Relaxed point defects in RhAsSe (Pca21)

Each is one defect in a periodic cell, named by the atoms that it adds and removes. Nearby atoms may have rearranged, and its site needn't be the most stable one. Unless it was free, the lattice is the bulk crystal's, which may come from another functional.

One As vacancy (As23Rh24Se24), relaxed in r2SCAN+rVV10:
71
Lattice="5.9462 5.9677 -5.936 -5.9462 -5.9677 -5.936 -23.7849 -5.9677 0" pbc="T T T"
Se -14.176 -3.792 -11.195
As -20.118 -6.71 -9.613
As -17.14 -5.207 -9.62
As -8.217 -0.76 -9.627
As -2.289 -0.767 -9.625
Se 0.521 0.954 -9.435
Rh -23.842 -7.406 -8.88
Rh -20.851 -4.506 -8.879
Rh -14.91 -4.511 -8.9
Rh -5.984 -1.459 -8.9
Rh -11.929 -1.449 -8.898
Rh -3.054 1.417 -8.919
Se -21.513 -8.131 -8.224
Se -18.553 -3.793 -8.223
Se -12.594 -3.793 -8.22
Se -6.648 -3.796 -8.217
Se -15.566 -2.171 -8.22
Se -9.613 -2.176 -8.23
Se -3.674 -2.188 -8.221
As -18.54 -6.722 -6.651
As -12.59 -6.743 -6.674
As -15.57 -5.208 -6.652
As -12.603 -0.753 -6.651
As -6.661 -0.758 -6.661
As -3.688 0.746 -6.666
As -9.632 0.762 -6.656
As -24.507 -6.703 -6.647
As -21.504 -5.217 -6.627
As -9.611 -5.207 -6.644
As -18.542 -0.754 -6.647
Rh -20.767 -7.422 -5.925
Rh -14.819 -7.422 -5.942
Rh -17.797 -4.507 -5.929
Rh -11.845 -4.516 -5.93
Rh -5.923 -4.506 -5.939
Rh -2.945 -1.458 -5.93
Rh -14.829 -1.447 -5.925
Rh -8.886 -1.446 -5.937
Rh 0.075 1.437 -5.893
Rh -11.86 1.46 -5.931
Rh -5.916 1.453 -5.936
Rh 3.013 4.514 -5.932
Se -23.095 -8.139 -5.263
Se -17.137 -8.139 -5.262
Se -20.103 -3.787 -5.251
Se -14.169 -3.791 -5.258
Se -11.198 -2.168 -5.258
Se -5.254 -2.157 -5.263
Se -2.256 2.17 -5.314
Se 0.701 3.783 -5.266
Se -26.074 -9.762 -5.246
Se -8.216 -3.778 -5.233
Se -17.142 -2.151 -5.242
As -20.104 -6.726 -3.679
As -17.133 -5.2 -3.683
As -11.196 -5.227 -3.69
As -2.282 -0.772 -3.682
As -8.209 -0.744 -3.699
As -5.237 0.777 -3.698
As 0.717 0.75 -3.674
Rh -23.83 -7.421 -2.969
Rh -20.846 -4.511 -2.959
Rh -14.902 -4.513 -2.965
Rh -11.928 -1.449 -2.963
Rh -5.971 -1.401 -3.003
Rh -3.011 1.444 -2.97
Se -18.531 -3.767 -2.285
Se -12.58 -3.785 -2.288
Se -9.563 -2.193 -2.296
Se -3.697 -2.183 -2.276
As -21.531 -5.209 -0.697
